Relaxed structures: NbY on amorphous HfO2

The learned potential PET-MAD made the oxide and the electrode by melting and quenching. DFT then relaxed the atoms toward forces of 0.1 eV/Å.

A periodic stack of oxide and electrode (Hf42Nb24O84Y24), relaxed in r2SCAN:
174
Lattice="10.5 0 0 0 10.5 0 0 0 25.891" pbc="T T T"
Hf 8.661 0.596 0.018
O 8.75 2.664 0.215
Hf 3.975 5.591 0.168
O 10.404 9.973 0.161
Hf 5.281 0.156 0.289
Hf 7.084 6.968 0.575
O 7.322 9.581 0.698
O 1.218 2.088 0.974
O 2.617 7.006 1.062
O 10.451 7.666 1.19
O 4.708 9.232 1.507
O 5.433 5.821 1.593
O 3.375 4.343 1.706
O 1.877 9.916 1.686
O 0.497 4.462 1.788
O 8.492 6.106 2.033
O 6.077 1.02 2.117
O 9.037 0.463 2.2
Hf 0.017 9.434 2.238
Hf 3.18 8.48 2.422
O 6.701 7.792 2.527
Hf 1.985 3.126 2.562
Hf 10.411 6.184 2.612
Hf 7.157 9.742 2.761
Hf 4.418 5.266 3.298
O 3.143 1.593 3.366
O 8.962 8.467 3.4
O 1.074 7.776 3.482
Hf 5.067 1.415 3.792
O 3.607 7.051 3.823
O 0.712 2.289 3.913
O 5.245 3.415 3.893
Hf 7.7 6.636 3.872
O 5.628 9.952 4.127
Hf 9.291 1.634 4.154
O 2.627 4.458 4.176
O 2.879 9.608 4.172
O 9.541 5.781 4.416
O 0.159 10.308 4.374
O 8.116 3.239 4.464
O 6.054 5.704 4.538
O 7.981 0.129 4.577
Hf 1.988 0.77 4.963
Hf 2.126 8.033 5.298
Hf 9.355 9.007 5.376
O 7.516 7.908 5.523
Hf 6.411 3.702 5.629
O 5.875 1.585 5.761
Hf 9.426 4.138 6.018
Hf 6.374 9.874 6.042
O 9.749 2.026 6.098
O 2.888 2.228 6.131
Hf 2.713 4.32 6.195
O 4.984 8.342 6.181
O 0.252 7.914 6.272
O 7.591 5.242 6.454
O 2.638 6.496 6.49
O 4.758 4.701 6.632
O 2.12 9.861 6.569
O 0.79 4.433 6.749
Hf 5.958 6.645 6.684
O 8.405 9.877 6.926
Y 4.559 1.776 7.773
Y 8.377 1.464 7.87
Y 3.977 8.877 8.065
Y 1.065 6.579 8.184
Y 1.416 0.115 8.699
Y 7.824 4.817 8.73
Y 8.618 8.455 8.716
Y 0.557 3.396 8.919
Y 4.26 5.086 9.125
Nb 5.829 7.372 9.9
Nb 6.488 10.014 9.982
Nb 9.324 0.307 10.632
Nb 3.004 2.783 10.727
Nb 9.787 6.086 10.707
Y 6.189 2.564 10.782
Nb 0.67 8.716 10.902
Nb 3.221 7.92 10.951
Nb 4.13 0.055 11.088
Nb 1.49 5.33 11.524
Nb 1.655 1.038 11.755
Nb 8.38 8.555 11.787
Y 9.454 3.1 11.852
Nb 7.393 5.9 11.944
Nb 5.743 8.108 12.582
Y 4.235 5.41 12.751
Nb 0.865 7.462 13.202
Nb 4.244 2.214 13.34
Y 6.849 0.328 13.356
Nb 1.717 3.217 13.512
Nb 6.753 3.462 13.669
Nb 9.455 5.607 13.675
Y 10.242 0.091 13.788
Y 3.352 9.625 14.026
Nb 8.403 8.083 14.426
Nb 1.476 5.402 14.909
Nb 6.743 5.496 15.05
Nb 6.132 8.122 15.496
Y 9.299 3.274 15.585
Nb 4.121 4.217 15.639
Nb 3.819 6.757 15.658
Y 1.012 8.414 16.271
Y 5.654 1.741 16.437
Y 2.013 1.912 16.4
Y 8.483 10.081 16.924
Y 8.953 6.584 17.054
Y 4.297 9.001 17.778
Y 1.973 5.436 17.96
Y 5.879 5.699 18.004
O 5.573 1.621 18.747
Hf 3.974 2.841 19.117
O 8.329 10.307 19.154
O 0.162 4.981 19.445
O 7.729 6.691 19.395
O 5.569 8.987 19.614
Hf 6.479 0.25 19.865
O 2.821 4.5 19.864
O 5.029 6.46 19.859
Hf 1.006 3.199 19.98
Hf 10.097 10.288 20.153
O 2.705 1.863 20.342
O 10.202 1.789 20.533
O 5.305 3.864 20.546
Hf 9.315 6.065 20.53
O 1.554 9.791 20.627
Hf 6.391 7.597 20.864
O 8.475 4.316 21.005
O 9.866 8.297 20.972
O 7.262 1.5 21.224
Hf 4.002 5.435 21.251
O 4.983 0.367 21.504
Hf 3.042 0.337 21.677
Hf 6.893 3.4 21.693
O 2.242 6.341 21.723
Hf 1.269 8.074 21.81
O 7.151 9.38 21.815
O 0.989 3.41 22.045
O 7.981 6.918 22.135
O 9.815 0.038 22.212
O 10.342 6.07 22.363
O 5.037 7.062 22.353
O 3.019 8.918 22.437
Hf 9.97 2.085 22.709
O 3.452 4.277 22.833
Hf 8.856 8.772 22.96
Hf 6.569 0.581 23.081
O 5.524 2.41 23.233
O 8.041 2.27 23.346
O 7.053 4.639 23.3
Hf 1.428 5.013 23.272
O 2.612 1.18 23.428
O 0.383 8.347 23.598
Hf 8.723 5.76 23.788
O 9.881 3.941 23.875
Hf 4.179 8.114 23.921
O 8.168 10.227 24.125
Hf 3.735 2.782 24.167
O 5.284 9.82 24.253
O 2.794 6.545 24.42
O 0.174 1.563 24.563
O 8.324 7.535 24.694
Hf 6.996 3.393 24.933
O 2.06 3.809 24.922
O 0.29 5.82 25.018
O 2.591 9.155 25.077
O 6.668 1.368 25.323
O 5.016 3.939 25.342
O 5.325 7.06 25.317
Hf 1.18 7.629 25.452
Hf 1.726 0.482 25.56
O 7.727 5.192 25.624
O 3.679 1.317 25.807
Hf 0.115 3.521 25.78

A periodic stack of oxide and electrode (Hf42Nb24O84Y24), relaxed in r2SCAN:
174
Lattice="10.5 0 0 0 10.5 0 0 0 25.3022" pbc="T T T"
Hf 2.713 0.531 0.008
O 0.752 1.402 0.21
Hf 7.417 0.559 0.279
Hf 5.224 3.478 0.321
O 9.247 8.218 0.328
O 4.414 1.549 0.726
O 7.052 2.471 0.771
O 0.878 6.096 0.852
Hf 2.349 7.686 0.887
O 3.636 9.356 1.031
O 9.107 0.184 1.304
O 3.591 3.701 1.56
Hf 5.416 8.674 1.639
O 6.842 7.192 1.71
O 4.025 6.909 1.752
O 9.633 3.53 2.043
O 5.901 4.458 1.973
Hf 0.008 1.585 2.11
O 6.413 10.435 2.083
O 2.101 0.969 2.205
O 1.238 8.724 2.164
Hf 9.682 8.808 2.287
Hf 0.02 5.296 2.571
O 9.201 6.736 2.579
Hf 3.909 1.864 2.832
Hf 7.442 3.273 2.816
Hf 3.98 5.201 2.858
O 1.998 5.747 3.237
O 10.379 0.013 3.362
O 8.443 1.571 3.545
O 5.885 2.042 3.497
Hf 7.261 6.904 3.736
O 5.709 8.587 3.744
O 8.207 8.95 3.691
O 7.851 4.931 3.864
Hf 1.707 9.876 3.899
Hf 6.982 0.19 4.021
O 3.599 0.202 4.108
O 0.7 2.367 4.083
O 3.418 3.384 4.085
O 0.194 8.11 4.232
O 5.282 5.891 4.275
O 0.043 5.23 4.679
O 2.761 8.207 4.666
Hf 1.419 6.725 5.152
Hf 9.596 1.701 5.329
Hf 4.484 9.025 5.329
Hf 1.819 3.425 5.418
O 8.204 7.165 5.53
O 5.761 0.15 5.687
Hf 9.516 8.79 5.736
O 0.696 10.281 5.742
O 8.397 0.031 5.75
Hf 8.8 4.571 5.758
O 2.662 5.272 6.024
Hf 4.821 5.362 6.259
O 6.823 4.963 6.388
O 10.489 3.385 6.453
O 5.027 7.478 6.511
O 0.443 7.472 6.734
O 2.432 2.091 6.754
Hf 4.505 1.313 6.918
O 4.626 3.422 6.931
O 3.495 9.924 6.904
Y 7.287 6.846 7.622
Y 1.531 0.209 7.787
Y 7.699 0.367 7.975
Y 6.593 3.509 8.172
Y 4.21 8.373 8.534
Y 9.983 3.119 8.627
Y 3.179 3.775 8.87
Y 0.171 7.152 8.894
Nb 4.993 0.862 9.896
Nb 5.41 5.822 10.001
Nb 8.064 5.158 10.368
Y 7.382 8.332 10.533
Nb 1.996 9.088 10.724
Nb 2.92 6.444 10.92
Y 10.059 0.147 11.031
Nb 2.496 1.529 11.009
Nb 8.031 2.62 11.068
Nb 5.411 3.248 11.075
Nb 0.57 3.762 11.612
Nb 4.367 8.965 11.596
Nb 6.742 0.473 12.079
Nb 3.295 4.032 12.49
Y 10.393 7.223 12.461
Nb 9.054 4.547 12.943
Nb 4.262 1.189 13.043
Y 6.02 6.322 13.004
Nb 2.919 7.156 13.411
Nb 2.038 9.885 13.435
Y 9.051 1.511 13.909
Nb 1.522 1.928 13.896
Nb 7.827 9.052 13.869
Y 6.312 3.254 14.023
Nb 5.202 9.283 14.031
Nb 1.106 4.555 14.35
Nb 10.002 9.417 14.795
Nb 3.67 5.262 15.098
Nb 3.528 2.645 15.448
Y 8.627 6.567 15.435
Y 1.464 7.543 15.834
Nb 3.373 10.483 15.938
Y 6.557 0.387 16.233
Y 9.095 3.642 16.474
Y 5.007 7.702 16.599
Y 0.726 0.947 17.053
Y 5.645 4.049 17.345
Y 2.04 4.744 17.923
O 9.674 2.248 18.138
Y 9.087 8.722 18.129
O 7.438 10.337 18.441
Hf 3.586 1.713 18.515
O 5.677 2.244 18.741
O 1.708 2.537 18.837
Hf 7.804 1.871 18.934
Y 2.606 8.916 18.879
O 0.468 10.047 18.89
O 4.772 7.983 19.062
Hf 8.165 5.318 19.221
O 7.611 7.311 19.412
O 0.102 4.904 19.541
O 6.162 4.91 19.549
O 2.408 6.399 19.593
Hf 5.744 9.757 19.587
O 3.948 0.026 19.719
Hf 4.428 6.085 19.762
Hf 0.027 2.896 19.986
O 8.373 3.471 20.187
O 9.868 8.037 20.248
O 9.44 1.199 20.644
O 6.634 1.157 20.663
Hf 5.493 3.148 20.674
Hf 0.709 6.483 20.805
Hf 0.067 9.906 20.864
O 1.778 8.588 21.014
O 3.788 2.392 21.162
Hf 8.031 7.707 21.399
O 6.313 8.954 21.384
O 4.287 4.877 21.481
O 9.115 5.851 21.485
O 1.052 2.65 21.688
O 8.86 9.61 21.928
O 6.667 6.134 22.103
O 1.625 5.393 22.196
Hf 7.874 1.347 22.278
O 6.643 3.147 22.364
O 4.174 7.672 22.374
Hf 2.764 3.481 22.521
O 0.765 10.416 22.74
Hf 8.014 4.648 22.847
O 0.31 7.594 22.935
O 9.105 2.914 22.962
Hf 2.395 8.546 22.994
Hf 4.953 5.913 23.209
Hf 5.618 9.116 23.369
O 7.926 8.084 23.494
O 6.538 0.523 23.554
Hf 0.355 1.935 23.599
O 2.544 1.826 23.743
O 3.78 9.887 23.717
Hf 9.81 9.169 23.899
O 9.046 0.623 24.045
O 4.094 4.216 24.034
O 0.986 3.836 24.093
Hf 0.683 5.752 24.128
O 9.101 5.648 24.321
O 2.536 6.885 24.292
O 6.6 5.015 24.464
O 5.542 7.335 24.529
O 1.442 9.193 24.838
Hf 7.563 6.924 25.117
O 6.504 9.273 25.297

A periodic stack of oxide and electrode (Hf42Nb24O84Y24), relaxed in r2SCAN:
174
Lattice="10.5 0 0 0 10.5 0 0 0 25.0568" pbc="T T T"
O 6.046 1.144 0.082
O 1.115 0.574 0.166
Hf 0.95 4.011 0.466
O 7.738 3.123 0.786
Hf 5.798 9.703 0.785
O 9.478 6.255 1.099
O 6.988 5.653 1.241
O 1.661 5.917 1.224
O 4.561 2.806 1.321
O 3.746 0.09 1.445
O 1.891 8.703 1.357
Hf 10.158 0.77 1.532
O 10.164 2.846 1.517
O 4.194 6.27 1.501
O 7.157 8.185 1.482
O 9.704 9.213 1.677
Hf 6.416 2.001 1.905
O 7.285 0.156 2.002
O 2.242 3.619 2.012
Hf 0.309 7.496 2.064
Hf 8.438 4.492 2.179
Hf 5.97 6.792 2.612
O 4.953 8.671 2.583
O 1.413 0.661 2.654
Hf 3.262 1.93 2.71
Hf 3.095 9.177 2.921
Hf 2.924 5.388 2.973
O 10.103 4.965 3.221
O 7.723 2.818 3.318
Hf 8.193 9.308 3.288
O 5.15 1.346 3.369
O 1.968 7.418 3.446
O 9.501 0.555 3.603
O 7.209 5.315 3.743
O 9.848 7.872 3.88
O 3.914 3.565 4.016
O 4.648 6.026 4.039
O 7.101 7.842 4.127
O 3.135 0.152 4.347
O 1.456 2.552 4.524
Hf 0.794 0.656 4.634
O 7.173 0.044 4.739
O 1.965 5.239 4.814
Hf 5.733 4.465 4.907
Hf 0.142 4.267 4.959
Hf 8.156 1.812 5.104
Hf 5.198 0.555 5.288
Hf 8.135 6.717 5.518
Hf 0.965 7.48 5.46
O 6.211 2.574 5.599
O 8.912 3.612 5.757
O 0.951 9.534 5.785
Hf 2.863 3.304 5.871
O 10.065 5.993 5.862
O 2.893 7.797 5.915
O 9.91 1.242 6.045
O 6.469 5.755 6.329
O 4.938 9.393 6.328
O 3.832 1.642 6.47
O 4.244 4.578 6.575
Hf 4.399 6.786 6.761
O 1.199 3.748 6.909
Y 2.854 9.645 7.271
Y 9.597 9.807 7.287
Y 5.569 2.726 7.846
Y 9.699 3.045 7.884
Nb 9.689 6.799 7.947
Y 6.095 9.156 8.247
Y 2.209 4.921 8.706
Y 6.996 5.924 8.785
Nb 7.675 0.891 9.332
Nb 0.92 7.717 9.346
Nb 3.834 7.355 9.523
Nb 8.678 8.504 10.182
Y 10.452 0.741 10.369
Nb 9.965 5.324 10.39
Nb 7.712 3.089 10.467
Y 4.964 1.306 10.794
Y 2.603 9.461 11.271
Y 4.702 4.867 11.382
Nb 1.862 6.419 11.707
Y 5.925 8.324 11.653
Y 1.654 3.301 11.786
Nb 10.038 8.031 12.057
Nb 7.894 0.361 12.195
Nb 7.736 5.509 12.28
Nb 9.101 2.859 12.687
Nb 6.221 2.812 13.217
Nb 10.107 5.578 13.329
Y 0.556 0.756 13.849
Nb 4 7.415 13.834
Y 4.503 0.078 13.948
Nb 3.536 3.045 14.299
Nb 5.441 5.32 14.436
Y 7.84 7.975 14.36
Nb 2.378 5.349 14.506
Y 1.179 8.178 14.608
Nb 7.797 1.179 14.717
Nb 10.361 3.451 14.96
Nb 7.734 4.373 14.995
Nb 5.434 2.318 16.019
Nb 1.83 3.336 16.612
Y 6.026 9.788 16.616
Y 9.94 5.881 17.05
Y 6.362 6.606 17.144
Y 9.554 9.731 17.136
Nb 4.168 4.346 17.178
Y 3.004 7.057 17.261
Y 2.815 0.465 17.368
Y 8.584 2.536 17.503
O 0.878 10.311 18.299
O 1.044 6.408 18.641
O 6.64 8.854 18.623
O 1.339 2.495 18.814
O 7.76 6.217 18.752
Hf 5.253 2.085 18.982
O 9.7 4.269 18.956
O 9.531 8.453 19.026
O 4.539 3.919 19.167
Hf 1.066 8.383 19.235
O 9.191 1.055 19.294
Hf 1.261 4.525 19.347
O 7.206 2.77 19.405
Hf 4.79 9.281 19.601
O 3.648 0.829 19.686
Hf 7.999 4.588 19.916
Hf 7.831 7.916 19.935
Hf 0.573 1.028 19.953
Hf 4.424 5.873 19.996
O 3.159 7.728 19.971
O 6.091 0.529 20.192
O 1.642 9.864 20.603
Hf 7.808 1.285 20.833
O 2.791 4.982 20.764
O 5.803 7.673 20.803
O 6.086 5.042 20.868
O 8.44 6.174 21.288
O 7.963 9.379 21.339
O 0.428 4.591 21.421
O 0.635 7.456 21.36
O 1.554 2.092 21.664
O 4.193 9.529 21.742
Hf 3.313 0.918 21.766
O 8.072 3.314 21.808
O 9.819 0.706 21.911
Hf 2.3 8.359 21.971
O 3.958 2.763 22.234
Hf 2.252 4.053 22.456
Hf 10.148 6.092 22.526
O 3.814 7.004 22.638
Hf 6.898 4.991 22.658
O 7.351 0.976 22.798
Hf 5.419 8.203 22.774
O 1.857 10.262 22.931
Hf 8.583 9.787 23.156
Hf 0.55 1.413 23.443
O 9.296 7.912 23.641
O 6.226 3.475 23.731
O 6.323 6.609 23.675
O 3.897 0.748 23.819
O 8.586 5.319 23.782
O 1.225 5.391 23.784
Hf 8.08 2.49 23.943
O 10.061 3.095 23.918
O 3.694 4.69 24.035
O 1.944 8.005 23.974
O 6.894 9.086 24.111
Hf 4.479 2.62 24.317
O 2.062 2.797 24.275
O 9.217 0.728 24.585
Hf 3.156 6.481 24.74
O 4.416 8.532 24.726
Hf 2.637 9.804 24.811
Hf 7.956 7.005 24.969

A periodic stack of oxide and electrode (Hf42Nb24O84Y24), relaxed in r2SCAN:
174
Lattice="10.5 0 0 0 10.5 0 0 0 25.3822" pbc="T T T"
O 9.355 0.454 0.009
Hf 5.555 4.424 0.06
O 8.904 8.386 0.16
O 4.53 0.251 0.337
Hf 3.161 1.902 0.337
Hf 2.985 7.227 0.429
O 1.197 1.326 0.75
Hf 7.198 7.213 0.78
O 8.688 2.946 0.983
O 8.959 6.038 1.135
O 7.083 10.216 1.157
O 1.3 6.413 1.31
O 5.41 2.762 1.44
O 3.872 5.708 1.369
Hf 7.235 1.761 1.738
O 5.423 7.837 1.748
O 2.982 8.838 1.709
O 0.464 9.475 1.73
O 2.975 3.351 1.766
O 6.555 5.407 1.758
Hf 8.995 9.524 2.064
Hf 4.886 9.793 2.053
O 0.269 3.71 2.433
Hf 8.844 4.513 2.416
Hf 2.023 4.987 2.514
O 3.254 0.844 2.599
O 7.866 7.994 2.646
O 8.621 0.751 2.987
O 5.815 0.902 3.12
Hf 5.144 6.127 3.141
Hf 1.818 9.967 3.126
O 7.475 3.179 3.164
Hf 4.343 2.601 3.28
O 3.228 6 3.833
O 5.367 4.319 4.016
O 8.635 5.68 4.102
O 4.455 9.458 4.146
O 0.624 0.901 4.176
O 9.701 9.017 4.193
O 2.697 3.406 4.3
O 0.813 5.19 4.296
Hf 0.7 2.909 4.368
Hf 7.974 7.606 4.619
O 6.089 6.931 4.735
O 1.86 8.697 4.669
Hf 9.117 0.386 5.002
O 9.308 3.211 4.959
Hf 5.832 0.213 5.114
Hf 6.984 3.365 5.12
O 5.075 2.142 5.217
O 7.439 9.528 5.176
O 7.496 1.47 5.628
Hf 2.424 5.23 5.665
Hf 9.752 5.144 5.919
Hf 3.531 8.764 5.957
Hf 0.413 8.431 6.158
O 0.938 3.727 6.307
O 3.55 6.787 6.35
O 9.081 7.209 6.325
O 7.625 4.727 6.462
O 0.971 6.401 6.576
O 9.995 10.262 6.724
O 4.647 10.371 6.735
Y 5.527 5.923 6.953
Y 4.406 2.214 7.388
Y 2.014 10.278 8.445
Y 0.904 3.469 8.523
Y 2.484 6.962 8.502
Y 8.555 7.021 8.575
Y 7.478 3.781 8.651
Y 5.437 9.431 8.7
Y 9.046 0.2 8.87
Nb 4.183 4.443 9.526
Nb 5.604 6.621 10.021
Nb 3.174 2.119 10.206
Y 6.205 1.521 10.899
Y 0.26 8.385 10.925
Nb 1.092 0.94 11.196
Nb 9.462 2.544 11.212
Nb 6.992 8.769 11.236
Nb 3.945 9.762 11.519
Y 1.653 4.515 11.707
Y 8.27 5.528 11.689
Nb 3.295 7.29 11.837
Nb 8.821 0.182 12.31
Y 5.026 4.539 12.597
Nb 5.62 7.653 13.219
Y 3.307 1.546 13.497
Nb 10.477 6.687 13.5
Nb 8.043 2.691 13.57
Nb 8.36 8.479 13.69
Nb 0.901 9.448 13.657
Nb 0.266 1.868 13.816
Nb 6.182 10.442 13.768
Nb 2.351 6.601 14.392
Nb 0.318 4.326 14.495
Nb 3.733 9.165 14.572
Nb 6.051 2.705 14.976
Y 7.556 5.582 14.97
Nb 3.505 3.779 15.256
Nb 4.498 6.288 15.527
Nb 1.388 0.065 15.842
Y 8.664 0.577 15.781
Y 10.118 7.766 16.445
Nb 1.399 2.314 16.515
Y 6.274 8.491 16.452
Y 4.381 1.044 17.046
Y 9.22 3.667 17.179
Y 2.086 4.966 17.534
Y 2.624 8.407 17.601
Y 5.706 4.299 17.848
O 8.825 1.399 17.912
Hf 10.436 0.228 18.697
O 0.34 8.675 18.671
O 5.61 2.17 18.991
O 7.688 3.879 19.014
O 3.825 4.241 19.088
O 3.551 0.602 19.437
Hf 7.575 1.883 19.445
O 5.798 5.876 19.504
O 3.596 8.147 19.563
O 6.198 9.47 19.566
Hf 0.09 6.938 19.738
O 1.768 5.556 19.849
Hf 3.838 6.136 19.877
O 8.547 7.41 19.89
O 8.683 10.43 20.041
Hf 3.866 2.526 20.121
Hf 0.692 3.738 20.298
O 9.631 2.45 20.364
Hf 7.582 5.548 20.38
Hf 4.442 9.681 20.478
O 0.67 0.352 20.716
O 9.654 5.216 20.689
Hf 7.508 8.829 20.912
O 2.18 2.574 21.366
O 0.791 7.676 21.408
O 7.303 1.629 21.455
Hf 9.409 0.939 21.785
O 4.571 3.642 21.771
O 6.876 6.953 21.759
O 3.719 6.554 21.901
O 4.308 0.952 22.023
O 7.5 4.301 21.986
O 2.936 9.355 22.037
Hf 2.061 0.678 22.13
O 5.587 9.035 22.143
O 0.948 4.475 22.271
O 8.432 9.733 22.57
Hf 2.15 7.566 22.738
Hf 6.107 2.65 22.776
Hf 9.446 4.623 22.785
O 0.354 0.391 23.232
Hf 2.851 4.22 23.217
Hf 5.524 7.007 23.242
O 9.437 2.509 23.268
O 9.449 6.516 23.36
Hf 4.609 10.114 23.697
O 6.349 0.757 23.849
O 4.419 5.397 24.04
O 1.993 6.003 24.141
O 2.649 0.334 24.179
O 3.891 8.13 24.17
O 4.288 2.918 24.322
O 1.812 3.011 24.449
O 6.847 3.389 24.437
O 6.374 8.519 24.55
Hf 7.76 9.955 24.454
O 6.674 6.039 24.634
O 1.221 8.244 24.612
O 10.17 4.546 24.78
Hf 10.283 2.592 25.114
Hf 10.337 6.563 25.092
Hf 0.782 10.162 25.087

A periodic stack of oxide and electrode (Hf42Nb24O84Y24), relaxed in r2SCAN:
174
Lattice="10.5 0 0 0 10.5 0 0 0 25.6317" pbc="T T T"
Hf 6.36 3.012 0.224
O 7.812 4.473 0.188
Hf 1.22 0.858 0.257
Hf 7.949 0.298 0.427
Hf 0.002 7.814 0.599
O 8.876 8.986 1.046
O 9.753 1.087 1.083
O 1.163 9.503 1.175
O 7.128 6.706 1.303
O 6.425 9.644 1.437
O 1.635 7.019 1.484
O 6.911 1.706 1.629
O 10.001 4.122 1.622
O 3.883 9.369 1.691
O 2.469 4.44 1.889
O 6.162 4.135 1.958
O 1.6 1.717 2.059
Hf 8.106 4.969 2.213
O 9.615 6.678 2.188
Hf 7.903 8.016 2.644
Hf 2.262 8.645 2.75
O 4.388 1.569 2.824
Hf 10.112 2.247 2.849
Hf 0.84 5.559 2.768
Hf 5.367 10.219 3.129
Hf 2.746 2.67 3.43
Hf 5.972 2.8 3.471
O 8.286 3.305 3.527
O 7.44 6.082 3.803
O 1.036 3.785 3.866
O 1.839 6.982 3.983
O 6.652 8.871 3.982
O 9.257 0.805 4.134
O 3.86 9.19 4.14
O 4.273 3.824 4.217
O 1.088 9.431 4.196
O 6.424 1.034 4.344
O 9.094 8.271 4.306
O 10.152 5.712 4.529
Hf 0.653 0.72 5.134
O 2.368 1.704 5.189
Hf 0.321 7.657 5.31
Hf 8.358 2.144 5.424
O 6.537 3.57 5.362
Hf 7.622 5.337 5.661
Hf 0.364 4.24 5.789
Hf 7.789 8.999 5.761
Hf 3.897 8.42 5.978
Hf 4.661 4.412 6.133
O 7.813 0.435 6.518
O 8.916 4.007 6.544
O 2.365 4.271 6.502
O 4.179 6.481 6.532
O 5.778 8.941 6.527
O 7.742 7.102 6.621
O 1.997 8.121 6.649
O 9.756 8.972 6.661
O 0.266 6.158 6.867
O 4.749 2.757 7.29
Y 5.756 0.547 7.456
Y 2.557 2.225 7.57
Y 2.292 6.079 7.878
Y 9.384 0.314 8.211
Y 5.908 7.088 8.184
Y 9.348 7.348 8.324
Y 1.977 9.423 8.499
Y 9.169 3.842 9.137
Y 5.498 3.534 9.337
Nb 4.401 0.082 10.129
Nb 1.542 1.307 10.27
Nb 7.406 8.938 10.408
Nb 6.824 1.135 10.705
Nb 0.755 6.617 10.681
Nb 10.271 9.327 10.671
Nb 1.456 4.06 10.906
Nb 3.665 5.55 10.895
Nb 7.901 6.056 10.875
Nb 3.706 7.905 10.898
Y 9.672 1.683 11.938
Y 4.087 2.226 12.238
Nb 6.951 3.632 12.211
Nb 5.952 6.847 12.354
Nb 5.421 9.55 12.492
Nb 9.731 4.9 12.64
Y 2.065 10.021 12.564
Nb 1.659 6.852 13.061
Y 8.99 8.334 13.143
Nb 7.062 0.735 13.719
Y 4.131 5.03 14.035
Nb 7.503 5.545 14.199
Nb 3.822 8.022 14.4
Y 1.169 3.111 14.485
Nb 4.542 0.084 14.923
Nb 9.525 0.611 14.89
Nb 5.862 2.919 14.881
Nb 8.552 2.979 14.896
Nb 10.217 6.04 14.884
Nb 6.399 8.153 14.994
Y 1.497 9.528 15.714
Y 1.838 6.159 16.829
Y 8.977 8.563 16.851
Y 6.941 0.835 16.98
Y 5.591 5.33 17.08
Y 3.261 2.083 17.382
Y 9.121 5.098 17.48
Y 4.699 8.714 17.561
Y 10.249 1.554 17.651
O 7.156 5.081 18.597
O 0.541 5.692 18.6
O 8.861 7.158 18.7
O 5.045 6.79 18.973
O 9.441 3.407 19.108
O 6.495 9.249 19.222
O 4.121 1.462 19.335
O 6.931 1.274 19.363
O 10.297 9.362 19.432
Hf 1.812 9.858 19.423
Hf 7.374 3.265 19.572
Hf 0.937 3.987 19.636
Hf 7.046 7.136 19.598
O 1.909 7.713 19.596
O 3.834 9.225 19.764
Hf -0.001 7.28 20.01
Hf 8.384 10.212 19.974
Hf 5.25 0.132 20.331
O 2.732 5.089 20.402
O 5.494 3.681 20.546
Hf 3.719 7.091 20.475
Hf 3.653 2.937 20.694
O 8.112 8.425 20.973
O 7.281 5.935 21.128
O 0.255 5.63 21.317
O 9.301 0.787 21.44
O 1.748 10.319 21.416
O 1.471 3.124 21.461
O 7.758 3.135 21.503
O 6.828 0.206 21.735
O 4.258 1.151 21.896
O 0.128 8.086 21.915
O 5.314 8.225 21.853
O 4.551 5.749 21.951
Hf 0.556 1.413 22.096
Hf 6.406 4.63 22.281
O 2.649 7.265 22.279
Hf 2.274 5.079 22.449
Hf 7.083 8.923 22.749
O 3.418 3.442 22.897
Hf 7.958 1.685 22.971
Hf 1.625 8.982 23.037
Hf 9.973 6.474 23.132
O 9.821 2.528 23.266
O 8.45 4.971 23.44
O 6.172 2.849 23.524
Hf 4.454 7.085 23.543
O 8.318 7.596 23.562
O 0.869 0.267 23.839
Hf 4.34 1.878 23.796
O 0.757 4.947 23.852
O 8.023 10.311 24.029
O 5.907 5.638 24.063
O 3.405 8.783 24.202
O 0.605 7.872 24.335
O 3.154 5.753 24.388
O 5.944 8.264 24.538
Hf 9.669 3.866 24.876
O 5.758 0.819 24.989
O 8.144 2.209 25.007
Hf 7.483 6.412 24.988
O 3.205 0.726 25.12
O 1.127 2.883 25.293
O 9.579 6.162 25.291
O 4.302 3.227 25.489
Hf 4.658 9.709 25.548
Hf 2.606 4.233 25.589
